Relaxed point defects in LiCu4Mg9BeAl5Te20 (I-4)

Each is one defect in a periodic cell, named by the atoms that it adds and removes. Nearby atoms may have rearranged, and its site needn't be the most stable one. Unless it was free, the lattice is the bulk crystal's, which may come from another functional.

One interstitial Te atom (Al10Be2Cu8Li2Mg18Te41, charge -2), relaxed in r2SCAN+rVV10:
81
Lattice="0 0 12.428 13.8268 0 0 0 13.8268 0" pbc="T T T"
Li 13.75 0.174 0.125
Cu 2.676 5.621 0.091
Mg 1.411 9.631 0.074
Mg 4.228 1.444 0.18
Te 0.618 4.787 1.44
Te 9.14 7.418 1.351
Te 7.556 11.908 1.43
Te 10.234 3.364 1.544
Te 12.949 8.862 1.518
Te 4.647 6.333 1.621
Te 3.628 10.309 1.578
Te 1.998 0.837 1.68
Te 6.433 2.062 1.671
Te 11.851 12.972 1.674
Be 13.453 6.701 2.7
Mg 8.712 9.763 2.764
Al 9.623 5.454 3.036
Mg 2.834 12.441 3.145
Mg 11.104 1.317 3.22
Al 1.403 2.905 3.178
Mg 5.511 4.21 3.163
Al 12.554 10.915 3.185
Al 6.926 13.784 3.169
Al 4.146 8.34 3.36
Te 1.49 7.286 3.944
Te 6.612 9.147 4.266
Te 11.755 6.091 4.414
Te 7.658 5.019 4.712
Te 10.504 10.493 4.745
Te 0.765 11.478 4.739
Te 8.932 0.539 4.76
Te 13.25 2.179 4.757
Te 3.419 3.406 4.802
Te 4.924 13.235 4.779
Cu 1.183 9.084 5.711
Te 3.739 8.524 6.011
Cu 12.425 4.236 6.103
Mg 2.74 5.844 6.069
Mg 8.167 2.755 6.239
Li 6.641 7.19 6.161
Mg 11.149 8.213 6.177
Mg 5.477 10.863 6.246
Cu 4.19 1.389 6.295
Cu 9.609 12.408 6.308
Mg 0.143 13.751 6.261
Te 10.446 3.502 7.633
Te 0.554 5.006 7.635
Te 8.861 7.781 7.737
Te 13.358 8.98 7.688
Te 11.647 13.191 7.697
Te 2.204 0.829 7.878
Te 4.965 5.847 7.941
Te 7.622 11.867 7.877
Te 6.15 1.856 7.951
Te 3.336 10.911 8.134
Mg 4.151 8.378 9.071
Al 10.96 1.431 9.164
Mg 1.343 2.984 9.338
Mg 9.58 5.597 9.292
Al 0.038 6.964 9.277
Al 8.323 9.793 9.342
Mg 12.644 11.139 9.325
Be 6.925 13.781 9.35
Al 5.536 3.919 9.506
Al 2.873 12.814 9.664
Te 8.887 0.789 10.687
Te 12.952 2 10.749
Te 11.797 6.389 10.796
Te 2.076 7.509 10.839
Te 6.26 9.146 10.844
Te 10.407 10.332 10.85
Te 7.567 4.66 10.99
Te 5.097 13.22 10.997
Te 3.449 3.581 11.076
Te 0.811 11.975 11.094
Mg 12.288 4.136 12.314
Cu 11.056 8.336 12.313
Mg 9.742 12.565 12.346
Cu 8.309 2.638 12.404
Mg 6.785 6.926 12.414
Cu 5.55 11.086 12.426

One interstitial Te atom (Al10Be2Cu8Li2Mg18Te41, charge -1, atomic moments summing to 0.6 μB), relaxed in r2SCAN+rVV10:
81
Lattice="0 0 12.428 13.8268 0 0 0 13.8268 0" pbc="T T T"
Li 13.778 0.117 0.075
Mg 4.208 1.434 0.126
Cu 2.643 5.602 0.113
Mg 1.377 9.607 0.109
Te 9.131 7.427 1.384
Te 10.229 3.378 1.526
Te 3.634 10.35 1.536
Te 7.547 11.896 1.452
Te 1.98 0.868 1.649
Te 6.41 2.048 1.628
Te 0.614 4.872 1.551
Te 4.655 6.325 1.592
Te 12.913 8.873 1.559
Te 11.853 12.987 1.644
Be 13.335 6.772 2.83
Mg 8.788 9.798 2.773
Al 9.597 5.437 3.04
Mg 5.491 4.179 3.142
Mg 2.836 12.485 3.117
Mg 11.098 1.33 3.197
Al 1.386 2.904 3.197
Al 4.341 8.408 3.204
Al 12.526 10.955 3.177
Al 6.931 13.802 3.158
Te 1.491 7.277 3.974
Te 6.712 9.148 4.331
Te 11.685 6.073 4.482
Te 8.933 0.552 4.746
Te 7.63 4.971 4.697
Te 0.764 11.504 4.698
Te 13.231 2.179 4.76
Te 3.418 3.377 4.8
Te 10.522 10.534 4.783
Te 4.921 13.259 4.759
Te 3.767 8.505 5.744
Cu 1.277 9.156 5.766
Cu 12.427 4.216 6.14
Mg 2.735 5.786 6.068
Li 6.765 7.113 6.164
Mg 11.112 8.226 6.189
Mg 5.519 10.926 6.209
Mg 0.105 13.748 6.248
Cu 4.188 1.383 6.311
Mg 8.179 2.742 6.256
Cu 9.603 12.45 6.325
Te 10.447 3.493 7.659
Te 0.563 4.973 7.655
Te 13.356 8.948 7.68
Te 11.641 13.201 7.723
Te 8.872 7.789 7.776
Te 2.206 0.736 7.855
Te 4.945 5.937 7.925
Te 7.621 11.897 7.882
Te 6.129 1.904 7.956
Te 3.344 10.756 8.053
Al 10.964 1.437 9.203
Mg 4.154 8.342 9.227
Mg 1.345 2.906 9.32
Mg 9.594 5.589 9.311
Al 0.027 6.933 9.287
Mg 12.605 11.113 9.312
Be 6.916 13.817 9.34
Al 8.316 9.818 9.351
Al 5.513 3.981 9.497
Al 2.881 12.69 9.599
Te 8.871 0.794 10.694
Te 12.963 2.007 10.785
Te 11.795 6.389 10.82
Te 2.035 7.491 10.881
Te 6.284 9.161 10.883
Te 10.396 10.329 10.867
Te 5.075 13.203 10.941
Te 7.557 4.667 10.979
Te 0.818 11.906 11.045
Te 3.425 3.598 11.057
Cu 11.035 8.33 12.331
Mg 9.718 12.569 12.348
Cu 8.3 2.648 12.397
Mg 12.333 4.161 12.356
Mg 6.813 6.923 12.411
Cu 5.559 11.121 12.405

One interstitial Mg atom (Al10Be2Cu8Li2Mg19Te40, charge +1, atomic moments summing to 0.5 μB), relaxed in r2SCAN+rVV10:
81
Lattice="0 0 12.428 13.8268 0 0 0 13.8268 0" pbc="T T T"
Mg 12.497 4.177 0.048
Cu 2.624 5.572 0.033
Li 0.032 13.797 0.016
Mg 4.242 1.124 0.12
Cu 11.104 8.274 0.055
Mg 1.275 9.757 0.119
Te 3.572 10.41 1.444
Te 6.408 2.023 1.524
Te 10.261 3.421 1.465
Te 4.659 6.29 1.471
Te 9.132 7.475 1.509
Te 7.461 11.814 1.503
Te 11.856 12.928 1.563
Te 1.977 0.808 1.659
Te 0.738 5.009 1.721
Te 13.021 8.825 1.687
Al 4.029 8.341 2.991
Mg 8.246 9.634 3.031
Al 6.953 0 3.1
Mg 11.137 1.321 3.08
Mg 5.587 4.187 3.062
Al 9.799 5.457 3.053
Be 13.797 6.921 3.113
Al 1.475 2.895 3.172
Al 12.358 10.929 3.172
Mg 2.733 12.441 3.173
Te 11.906 6.139 4.549
Te 1.9 7.73 4.467
Te 7.777 4.902 4.627
Te 6.043 8.91 4.559
Te 8.997 0.505 4.653
Te 13.255 2.227 4.675
Te 10.31 10.436 4.728
Te 0.567 11.592 4.689
Te 4.918 13.28 4.657
Te 3.525 3.368 4.753
Cu 12.467 4.179 6.125
Mg 2.776 5.67 6.053
Li 6.991 6.974 6.113
Cu 1.357 9.619 6.131
Mg 0.01 0.001 6.206
Cu 4.277 1.373 6.246
Mg 8.345 2.687 6.192
Mg 11.064 8.228 6.188
Mg 5.621 11.107 6.193
Cu 9.616 12.411 6.256
Te 3.324 10.455 7.593
Te 2.251 0.667 7.692
Te 10.538 3.474 7.691
Te 4.904 6.345 7.733
Te 13.266 8.946 7.707
Te 11.604 13.198 7.707
Te 6.273 1.788 7.804
Te 0.646 4.878 7.812
Te 8.899 7.719 7.824
Te 7.71 11.832 7.887
Al 10.904 1.38 9.239
Al 2.876 12.454 9.215
Al 5.456 3.84 9.286
Al 13.738 6.967 9.315
Mg 4.232 8.539 9.311
Mg 12.47 11.097 9.303
Be 6.96 13.753 9.274
Mg 1.213 2.537 9.417
Mg 2.963 5.363 9.422
Mg 9.616 5.512 9.352
Al 8.367 9.755 9.383
Te 8.819 0.728 10.72
Te 5.001 13.047 10.682
Te 0.869 11.852 10.797
Te 12.847 1.917 10.907
Te 7.462 4.62 10.86
Te 11.788 6.344 10.911
Te 2 7.565 10.88
Te 6.351 9.139 10.953
Te 10.407 10.243 10.957
Te 3.193 3.353 11.242
Cu 8.307 2.679 12.331
Cu 5.538 11.158 12.345
Mg 6.92 6.844 12.397
Mg 9.644 12.48 12.388

One interstitial Be atom (Al10Be3Cu8Li2Mg18Te40, charge +1, atomic moments summing to 0.4 μB), relaxed in r2SCAN+rVV10:
81
Lattice="0 0 12.428 13.8268 0 0 0 13.8268 0" pbc="T T T"
Mg 4.21 1.322 0.021
Cu 11.107 8.275 0.044
Mg 1.317 9.719 0.013
Mg 12.554 4.241 0.129
Cu 2.724 5.565 0.075
Te 6.393 2.036 1.545
Te 10.292 3.409 1.451
Te 4.702 6.322 1.536
Te 9.156 7.466 1.498
Te 3.55 10.422 1.458
Te 7.432 11.781 1.54
Te 11.845 12.993 1.526
Te 1.934 0.911 1.563
Te 13.062 8.827 1.637
Te 0.818 5.029 1.728
Al 9.822 5.45 3.041
Al 4.029 8.377 3.028
Mg 11.116 1.328 3.127
Mg 5.584 4.191 3.104
Be 0.015 6.949 3.101
Mg 8.242 9.601 3.063
Al 12.391 10.958 3.102
Mg 2.723 12.53 3.083
Al 6.927 13.823 3.106
Al 1.422 2.896 3.199
Te 11.924 6.169 4.506
Te 1.918 7.727 4.518
Te 7.799 4.935 4.633
Te 6.036 8.906 4.618
Te 0.6 11.615 4.632
Te 8.955 0.526 4.689
Te 13.206 2.261 4.742
Te 10.342 10.462 4.667
Te 4.884 13.307 4.666
Te 3.488 3.344 4.757
Mg 2.774 5.62 6.097
Mg 11.103 8.265 6.149
Cu 1.386 9.667 6.127
Mg 8.202 2.699 6.186
Cu 12.456 4.28 6.204
Li 6.85 6.902 6.189
Mg 5.57 11.124 6.213
Cu 9.568 12.379 6.23
Mg 13.803 13.805 6.199
Cu 4.245 1.381 6.287
Te 2.227 0.596 7.696
Te 10.447 3.61 7.701
Te 8.832 7.903 7.699
Te 13.292 8.965 7.699
Te 3.343 10.362 7.668
Te 11.58 13.1 7.668
Te 0.583 4.902 7.813
Te 4.892 6.053 7.819
Te 6.159 1.936 7.919
Te 7.643 11.939 7.894
Al 10.793 1.288 9.184
Be 12.365 4.215 9.175
Mg 9.474 5.745 9.239
Al 2.863 12.401 9.249
Mg 1.542 2.691 9.337
Al 0.106 7.047 9.31
Mg 4.199 8.297 9.323
Mg 12.481 11.079 9.309
Be 6.866 13.817 9.34
Al 5.512 4.042 9.395
Al 8.304 9.85 9.368
Te 12.925 2.234 10.636
Te 11.833 6.275 10.731
Te 4.948 13.066 10.74
Te 8.752 0.686 10.791
Te 0.823 11.92 10.83
Te 7.554 4.691 10.91
Te 2.061 7.511 10.94
Te 6.304 9.154 10.917
Te 10.388 10.218 10.93
Te 3.504 3.588 11.021
Li 13.771 0.155 12.332
Cu 8.306 2.679 12.359
Mg 6.907 6.914 12.417
Cu 5.517 11.148 12.36
Mg 9.609 12.426 12.422

One interstitial Al atom (Al11Be2Cu8Li2Mg18Te40, charge +3), relaxed in r2SCAN+rVV10:
81
Lattice="0 0 12.428 13.8268 0 0 0 13.8268 0" pbc="T T T"
Mg 6.93 6.939 0.025
Mg 12.47 4.184 0.055
Cu 11.069 8.33 0.063
Mg 4.292 1.008 0.219
Mg 1.228 9.908 0.257
Te 4.626 6.313 1.407
Te 6.416 2.063 1.528
Te 10.262 3.432 1.499
Te 3.595 10.452 1.456
Te 7.457 11.852 1.529
Te 1.946 0.844 1.578
Te 0.802 5.009 1.608
Te 9.134 7.527 1.551
Te 11.855 12.946 1.586
Te 12.996 8.833 1.697
Mg 5.593 4.244 3.039
Al 4.012 8.35 2.974
Al 6.968 0.041 3.12
Mg 11.141 1.334 3.114
Al 1.487 2.918 3.121
Al 9.792 5.485 3.061
Be 0.007 6.92 3.057
Mg 8.226 9.672 3.078
Al 12.342 10.943 3.192
Mg 2.732 12.5 3.165
Te 11.935 6.165 4.514
Te 1.902 7.715 4.467
Te 7.755 4.953 4.641
Te 6.002 8.881 4.579
Te 8.989 0.555 4.689
Te 13.301 2.246 4.667
Te 3.536 3.368 4.716
Te 0.587 11.583 4.673
Te 4.921 13.319 4.663
Te 10.296 10.481 4.754
Cu 12.328 4.15 6.021
Mg 2.673 5.592 6.02
Cu 1.355 9.609 6.124
Cu 4.27 1.405 6.241
Mg 8.344 2.751 6.192
Li 6.886 6.962 6.161
Mg 10.994 8.226 6.153
Mg 5.62 11.125 6.17
Mg 13.824 13.81 6.171
Cu 9.607 12.454 6.274
Te 2.266 0.588 7.642
Te 3.351 10.371 7.584
Te 10.534 3.522 7.715
Te 13.214 8.971 7.651
Te 11.604 13.245 7.699
Te 6.22 1.912 7.834
Te 8.808 7.776 7.814
Te 0.621 4.902 7.923
Te 7.682 11.902 7.881
Te 4.742 6.035 8.022
Al 10.936 1.413 9.246
Al 2.895 12.394 9.192
Mg 9.631 5.607 9.316
Al 13.604 7.07 9.328
Mg 12.438 11.123 9.269
Be 6.966 13.822 9.283
Mg 1.232 2.426 9.354
Al 5.668 3.884 9.426
Mg 4.271 8.56 9.394
Al 8.362 9.836 9.383
Al 2.654 5.476 9.556
Te 4.996 13.085 10.65
Te 8.84 0.765 10.718
Te 0.87 11.811 10.747
Te 12.896 1.944 10.914
Te 1.937 7.658 10.859
Te 3.474 3.387 10.953
Te 7.569 4.696 10.955
Te 11.741 6.379 10.954
Te 6.37 9.205 10.982
Te 10.405 10.287 10.951
Cu 2.668 5.553 12.252
Cu 8.337 2.674 12.36
Cu 5.545 11.24 12.351
Mg 9.643 12.513 12.408
Li 13.824 13.744 12.398

Te in place of one Li atom (Al10Be2Cu8LiMg18Te41, charge -1), loosely relaxed in r2SCAN+rVV10:
80
Lattice="0 0 12.428 13.8268 0 0 0 13.8268 0" pbc="T T T"
Mg 1.32 9.648 0.001
Cu 2.73 5.54 0.074
Cu 11.196 8.344 0.103
Mg 9.731 12.498 0.052
Mg 12.675 4.14 0.151
Te 10.322 3.385 1.449
Te 6.397 1.975 1.511
Te 4.733 6.313 1.505
Te 9.189 7.488 1.499
Te 3.567 10.356 1.483
Te 7.474 11.768 1.505
Te 12.01 12.922 1.55
Te 2.131 0.831 1.761
Te 0.871 5.06 1.817
Te 13.113 8.847 1.752
Mg 5.524 4.139 3.029
Al 9.826 5.435 3.012
Mg 11.159 1.255 3.064
Al 4.056 8.32 3.062
Mg 8.238 9.587 3.06
Al 6.893 13.764 3.093
Al 1.49 2.895 3.243
Be 0.049 6.947 3.185
Al 12.363 10.95 3.19
Mg 2.714 12.371 3.202
Te 7.715 4.964 4.509
Te 11.906 6.138 4.534
Te 8.937 0.473 4.629
Te 1.97 7.71 4.589
Te 13.225 2.229 4.695
Te 6.068 8.883 4.654
Te 10.303 10.386 4.727
Te 4.88 13.266 4.717
Te 3.529 3.363 4.823
Te 0.564 11.589 4.764
Mg 7.977 2.665 6.007
Cu 12.441 4.213 6.17
Mg 2.757 5.606 6.243
Li 7.007 6.905 6.242
Mg 11.116 8.216 6.228
Cu 1.383 9.62 6.21
Cu 9.532 12.352 6.221
Mg 13.813 0.029 6.251
Cu 4.156 1.343 6.337
Mg 5.561 11.083 6.255
Te 10.226 3.425 7.35
Te 3.35 10.338 7.726
Te 11.559 13.047 7.653
Te 2.165 0.621 7.834
Te 0.589 4.864 7.753
Te 5.003 6.038 7.81
Te 13.289 8.917 7.782
Te 6.119 1.857 7.93
Te 8.985 7.668 7.903
Te 7.657 11.818 7.92
Al 10.517 1.24 8.892
Al 0.035 6.883 9.339
Mg 4.21 8.229 9.341
Al 2.778 12.35 9.32
Al 5.572 4.017 9.392
Mg 9.876 5.387 9.356
Al 8.38 9.73 9.412
Mg 12.541 11.069 9.392
Be 6.826 13.715 9.351
Mg 1.284 2.68 9.55
Te 12.234 2.714 10.011
Te 8.728 0.651 10.731
Te 4.916 13.003 10.761
Te 7.644 4.641 10.882
Te 2.057 7.455 10.911
Te 6.326 9.098 10.925
Te 3.538 3.595 10.968
Te 11.905 6.405 11.016
Te 10.402 10.27 10.992
Te 0.818 11.91 10.96
Te 0.115 1.716 11.991
Mg 4.189 1.322 12.403
Cu 8.327 2.641 12.357
Mg 6.981 6.853 12.402
Cu 5.535 11.087 12.375

Te in place of one Li atom (Al10Be2Cu8LiMg18Te41, charge -3), loosely relaxed in r2SCAN+rVV10:
80
Lattice="0 0 12.428 13.8268 0 0 0 13.8268 0" pbc="T T T"
Mg 12.804 3.985 0.019
Cu 11.2 8.26 0.041
Mg 9.661 12.587 0.003
Cu 2.627 5.622 0.067
Te 0.881 1.967 0.381
Te 6.383 2.017 1.334
Te 10.381 3.444 1.393
Te 4.719 6.22 1.478
Te 9.166 7.508 1.472
Te 3.557 10.249 1.506
Te 7.387 11.846 1.484
Te 11.97 13.021 1.47
Te 13.062 8.922 1.713
Te 0.778 5.237 1.832
Te 3.125 0.416 2.359
Al 1.582 2.672 2.815
Mg 5.533 4.039 3.015
Al 9.84 5.447 2.985
Al 4.022 8.192 3.037
Mg 8.177 9.641 2.976
Al 6.618 0.023 3.065
Mg 11.129 1.315 3.053
Al 12.307 11.041 3.103
Be 0.017 7.058 3.171
Mg 2.932 11.946 3.623
Te 8.842 0.514 4.513
Te 13.32 2.229 4.521
Te 7.736 4.918 4.478
Te 11.889 6.185 4.536
Te 1.941 7.711 4.628
Te 6.065 8.811 4.593
Te 10.248 10.419 4.642
Te 3.457 3.372 4.731
Te 0.457 11.582 4.784
Te 5.079 13.09 5.105
Mg 8.098 2.669 6.051
Cu 12.529 4.173 6.055
Cu 9.448 12.404 6.107
Mg 13.806 0.107 6.187
Mg 2.667 5.515 6.238
Li 7.003 6.856 6.185
Mg 11.084 8.277 6.176
Cu 1.327 9.629 6.223
Cu 4.127 1.394 6.287
Mg 5.696 10.836 6.441
Te 10.351 3.492 7.374
Te 11.494 13.111 7.506
Te 4.949 6.099 7.743
Te 3.301 10.354 7.731
Te 2.132 0.696 7.829
Te 0.513 4.788 7.832
Te 13.226 8.936 7.797
Te 6.104 1.932 7.883
Te 8.941 7.746 7.855
Te 7.718 11.84 7.984
Al 10.61 1.344 8.867
Al 5.535 4.084 9.338
Mg 9.793 5.464 9.281
Al 13.804 6.876 9.326
Mg 4.158 8.242 9.335
Mg 12.494 11.204 9.324
Al 2.744 12.417 9.288
Be 6.765 13.79 9.334
Al 8.401 9.766 9.459
Mg 1.113 2.629 9.702
Te 12.396 1.875 10.519
Te 8.699 0.72 10.634
Te 4.854 13.064 10.745
Te 7.618 4.682 10.834
Te 3.49 3.696 10.883
Te 1.986 7.541 10.89
Te 6.297 9.116 10.913
Te 0.763 12.04 10.933
Te 11.866 6.256 10.964
Te 10.433 10.284 11.018
Cu 8.389 2.687 12.33
Mg 3.812 1.354 12.36
Mg 6.946 6.859 12.395
Mg 1.269 9.766 12.409
Cu 5.469 11.116 12.353

Te in place of one Li atom (Al10Be2Cu8LiMg18Te41, charge -2, atomic moments summing to 0.5 μB), loosely relaxed in r2SCAN+rVV10:
80
Lattice="0 0 12.428 13.8268 0 0 0 13.8268 0" pbc="T T T"
Mg 3.897 1.323 0.038
Mg 12.745 3.984 0.033
Cu 2.638 5.598 0.037
Cu 11.176 8.255 0.025
Te 0.889 1.795 0.554
Te 6.359 1.969 1.412
Te 10.34 3.427 1.399
Te 3.572 10.225 1.447
Te 4.715 6.197 1.471
Te 9.157 7.498 1.469
Te 7.452 11.8 1.466
Te 11.969 12.984 1.471
Te 13.042 8.919 1.691
Te 0.755 5.238 1.778
Te 2.832 0.413 2.421
Al 1.453 2.825 2.92
Mg 11.16 1.302 3.022
Mg 5.55 4.061 3.045
Al 9.831 5.448 2.987
Al 4.027 8.186 3.011
Mg 8.194 9.609 3.01
Be 13.811 7.059 3.142
Al 12.283 11.013 3.113
Al 6.874 13.806 3.065
Mg 2.851 11.831 3.561
Te 7.746 4.929 4.512
Te 11.884 6.187 4.524
Te 8.939 0.534 4.588
Te 13.257 2.25 4.588
Te 1.928 7.711 4.577
Te 6.034 8.842 4.593
Te 3.434 3.41 4.714
Te 10.243 10.431 4.682
Te 0.42 11.552 4.802
Te 5.04 13.172 4.879
Mg 8.127 2.7 6.097
Cu 12.486 4.207 6.089
Mg 13.803 0.086 6.188
Cu 4.161 1.413 6.227
Mg 2.674 5.563 6.222
Li 6.968 6.883 6.186
Mg 11.093 8.274 6.187
Cu 1.342 9.602 6.217
Cu 9.504 12.409 6.181
Mg 5.656 10.96 6.344
Te 10.36 3.514 7.456
Te 11.526 13.141 7.589
Te 2.187 0.653 7.75
Te 3.319 10.373 7.698
Te 0.519 4.829 7.79
Te 4.936 6.083 7.758
Te 8.921 7.751 7.831
Te 13.244 8.926 7.8
Te 6.103 1.928 7.871
Te 7.683 11.876 7.955
Al 10.684 1.39 8.957
Al 5.494 4.062 9.347
Mg 9.742 5.509 9.311
Al 13.798 6.873 9.336
Mg 4.158 8.258 9.31
Mg 12.524 11.177 9.336
Al 2.769 12.414 9.285
Be 6.795 13.812 9.337
Al 8.374 9.777 9.415
Mg 1.201 2.647 9.5
Te 12.576 1.904 10.55
Te 8.739 0.73 10.663
Te 7.572 4.668 10.849
Te 4.873 13.082 10.758
Te 3.455 3.622 10.916
Te 1.993 7.529 10.879
Te 6.293 9.127 10.895
Te 0.79 12.045 10.933
Te 11.853 6.252 10.964
Te 10.422 10.261 10.968
Cu 8.333 2.676 12.341
Cu 5.5 11.131 12.341
Mg 6.932 6.872 12.386
Mg 1.259 9.749 12.388
Mg 9.694 12.542 12.398

Te in place of one Cu atom (Al10Be2Cu7Li2Mg18Te41, charge +3), relaxed in r2SCAN+rVV10:
80
Lattice="0 0 12.428 13.8268 0 0 0 13.8268 0" pbc="T T T"
Mg 12.504 4.196 0.014
Mg 4.139 1.458 0.075
Cu 2.667 5.497 0.068
Mg 6.951 6.779 0.138
Cu 11.18 8.279 0.061
Te 10.276 3.428 1.449
Te 6.398 2.04 1.503
Te 4.648 6.286 1.523
Te 9.191 7.508 1.51
Te 1.928 0.89 1.577
Te 11.843 12.967 1.614
Te 0.752 4.99 1.697
Te 13.049 8.825 1.73
Te 3.218 10.291 1.731
Te 7.754 11.856 1.721
Al 9.822 5.452 3.042
Mg 11.116 1.374 3.112
Mg 5.581 4.181 3.116
Be 13.816 6.879 3.121
Al 6.886 0.133 3.191
Al 1.405 2.905 3.187
Al 4.004 8.186 3.18
Mg 8.316 9.459 3.222
Al 12.383 10.939 3.178
Mg 2.639 12.654 3.235
Te 11.902 6.133 4.523
Te 7.788 4.942 4.608
Te 1.874 7.629 4.598
Te 6.03 8.891 4.648
Te 8.964 0.541 4.696
Te 13.213 2.234 4.706
Te 3.483 3.347 4.726
Te 0.581 11.57 4.725
Te 4.891 13.283 4.699
Te 10.353 10.483 4.783
Cu 12.441 4.221 6.15
Mg 13.796 0.003 6.199
Mg 8.257 2.749 6.216
Mg 2.706 5.517 6.227
Li 6.932 6.901 6.203
Mg 11.156 8.228 6.18
Cu 1.348 9.586 6.177
Mg 5.598 11.108 6.238
Cu 4.208 1.402 6.251
Cu 9.639 12.464 6.282
Te 3.353 10.349 7.648
Te 2.218 0.64 7.693
Te 10.469 3.502 7.654
Te 0.518 4.874 7.746
Te 11.599 13.228 7.743
Te 4.951 6.026 7.766
Te 8.913 7.787 7.773
Te 13.284 8.939 7.776
Te 6.133 1.954 7.87
Te 7.693 11.929 7.887
Al 2.77 12.386 9.149
Be 7.041 0.08 9.223
Al 10.971 1.475 9.222
Mg 4.032 8.18 9.218
Mg 1.301 2.729 9.311
Mg 9.672 5.581 9.318
Al 13.811 6.888 9.314
Al 8.521 9.859 9.279
Mg 12.514 11.121 9.297
Al 5.478 4.042 9.39
Te 4.934 13.333 10.537
Te 8.847 0.828 10.703
Te 6.419 8.873 10.695
Te 12.95 1.982 10.844
Te 3.414 3.576 10.935
Te 7.533 4.701 10.88
Te 11.801 6.369 10.901
Te 2.014 7.414 10.907
Te 0.887 11.872 10.86
Te 10.437 10.266 10.982
Cu 8.315 2.739 12.348
Mg 1.173 9.574 12.339
Mg 9.777 12.589 12.272
Li 13.787 0.015 12.425
Te 5.526 11.071 12.402

Te in place of one Cu atom (Al10Be2Cu7Li2Mg18Te41, charge +1), loosely relaxed in r2SCAN+rVV10:
80
Lattice="0 0 12.428 13.8268 0 0 0 13.8268 0" pbc="T T T"
Mg 12.521 4.185 -0.001
Cu 2.707 5.508 0.043
Cu 11.139 8.281 0.05
Mg 4.195 1.265 0.09
Te 5.116 11.858 0.569
Te 10.288 3.421 1.43
Te 6.417 2.033 1.527
Te 4.703 6.302 1.479
Te 9.135 7.484 1.457
Te 1.912 0.871 1.593
Te 11.797 12.942 1.567
Te 0.775 4.998 1.668
Te 13.041 8.82 1.695
Te 7.705 11.881 1.763
Te 3.077 10.249 1.876
Al 9.805 5.465 2.998
Mg 11.113 1.353 3.087
Mg 5.588 4.196 3.072
Be 13.818 6.882 3.094
Al 6.97 0.145 3.236
Al 1.414 2.91 3.163
Al 4.012 8.153 3.166
Mg 8.279 9.448 3.168
Al 12.388 10.938 3.157
Mg 2.636 12.636 3.279
Te 11.896 6.135 4.491
Te 7.787 4.957 4.583
Te 1.876 7.587 4.593
Te 13.204 2.254 4.674
Te 3.494 3.341 4.703
Te 6.026 8.872 4.651
Te 10.34 10.465 4.73
Te 4.923 13.288 4.703
Te 9.016 0.612 4.762
Te 0.522 11.613 4.768
Cu 12.441 4.233 6.142
Cu 1.358 9.585 6.132
Mg 13.76 0.046 6.216
Mg 8.284 2.816 6.24
Mg 2.707 5.494 6.236
Li 6.918 6.881 6.229
Mg 11.156 8.237 6.16
Mg 5.602 11.106 6.245
Cu 4.216 1.393 6.256
Cu 9.656 12.439 6.256
Te 3.357 10.295 7.621
Te 2.205 0.618 7.675
Te 10.501 3.505 7.698
Te 8.948 7.738 7.728
Te 13.302 8.915 7.749
Te 6.174 1.959 7.837
Te 0.528 4.833 7.762
Te 4.938 5.983 7.782
Te 11.599 13.203 7.764
Te 7.733 11.867 7.855
Al 2.818 12.351 9.119
Be 7.051 0.033 9.159
Al 10.97 1.445 9.244
Mg 1.376 2.705 9.347
Mg 9.664 5.59 9.337
Al 0.027 6.881 9.308
Mg 4.264 8.215 9.285
Al 8.378 9.727 9.316
Mg 12.517 11.078 9.304
Al 5.489 4.002 9.407
Te 4.942 13.349 10.418
Te 8.842 0.79 10.7
Te 12.975 1.962 10.842
Te 2.085 7.412 10.849
Te 6.355 9.148 10.808
Te 0.914 11.837 10.839
Te 7.535 4.684 10.895
Te 11.834 6.369 10.895
Te 10.413 10.222 10.918
Te 3.464 3.509 11.01
Mg 9.691 12.489 12.25
Cu 8.313 2.712 12.344
Mg 6.903 6.949 12.331
Mg 1.225 9.533 12.327
Li 13.793 13.796 12.417

Te in place of one Mg atom (Al10Be2Cu8Li2Mg17Te41, charge +1, atomic moments summing to 0.6 μB), loosely relaxed in r2SCAN+rVV10:
80
Lattice="0 0 12.428 13.8268 0 0 0 13.8268 0" pbc="T T T"
Mg 12.474 4.199 0.016
Cu 2.695 5.546 0.048
Mg 6.906 6.923 0.016
Cu 11.103 8.295 0.031
Mg 1.33 9.625 0.013
Te 3.579 10.37 1.435
Te 6.343 2.018 1.532
Te 10.258 3.439 1.47
Te 4.681 6.283 1.52
Te 9.138 7.538 1.52
Te 1.948 0.858 1.606
Te 13.048 8.796 1.646
Te 7.461 11.797 1.551
Te 11.856 12.945 1.597
Te 0.763 4.994 1.658
Al 9.767 5.491 3.032
Al 4.043 8.33 3.025
Mg 10.998 1.295 3.082
Al 1.441 2.914 3.146
Mg 5.547 4.167 3.111
Be -0.001 6.892 3.085
Mg 8.241 9.636 3.116
Al 12.317 10.865 3.116
Mg 2.77 12.468 3.077
Al 6.88 13.822 3.108
Te 11.887 6.164 4.5
Te 1.942 7.617 4.5
Te 0.672 11.28 4.538
Te 13.091 2.422 4.611
Te 7.758 4.942 4.619
Te 6.032 8.897 4.634
Te 8.893 0.543 4.696
Te 4.867 13.285 4.706
Te 3.459 3.319 4.773
Te 10.33 10.476 4.767
Te 0.494 0.087 5.788
Mg 8.255 2.754 6.218
Cu 12.394 4.308 6.204
Mg 2.737 5.558 6.214
Li 6.91 6.92 6.215
Mg 11.105 8.243 6.199
Cu 1.412 9.465 6.199
Mg 5.596 11.107 6.235
Cu 4.303 1.39 6.32
Cu 9.599 12.477 6.295
Te 10.452 3.496 7.698
Te 0.533 4.917 7.746
Te 3.36 10.35 7.679
Te 11.562 13.235 7.714
Te 4.938 6.037 7.804
Te 8.895 7.794 7.79
Te 13.27 8.943 7.752
Te 6.215 1.956 7.936
Te 7.682 11.92 7.925
Te 2.443 0.738 7.955
Be 6.935 0.019 9.349
Al 10.917 1.434 9.259
Mg 9.617 5.6 9.338
Al 13.811 6.929 9.337
Mg 4.192 8.243 9.327
Mg 12.493 11.127 9.295
Al 2.911 12.353 9.315
Mg 1.273 2.82 9.396
Al 5.493 4.043 9.411
Al 8.358 9.801 9.391
Te 8.836 0.777 10.772
Te 5.012 13.051 10.767
Te 12.921 1.97 10.864
Te 7.526 4.698 10.933
Te 11.785 6.369 10.896
Te 2.025 7.458 10.887
Te 6.312 9.136 10.898
Te 0.859 11.841 10.851
Te 3.437 3.566 10.978
Te 10.406 10.286 10.96
Mg 4.163 1.323 12.416
Cu 8.271 2.707 12.394
Cu 5.571 11.109 12.374
Mg 9.632 12.498 12.42
Li 13.819 13.821 12.423
